Relaxed surfaces of Bi2MgS4 (R-3m)

Miller indices refer to the conventional cell with roughly a = 3.9 Å, c = 36.1 Å. A slab's termination, or an adsorbate's site, needn't be the most stable one. Unless it was free, the lattice is the bulk crystal's, which may come from another functional.

A (0001) slab (Bi2MgS4), relaxed in r2SCAN+rVV10:
7
Lattice="3.9252 0 0 -1.9626 3.3993 0 0 0 24.0743" pbc="T T F"
S 0 0 7.23
Bi 0 2.266 8.698
S 1.963 1.133 10.651
Mg 0 0 12.037
S 0 2.266 13.423
Bi 1.963 1.133 15.377
S 0 0 16.844
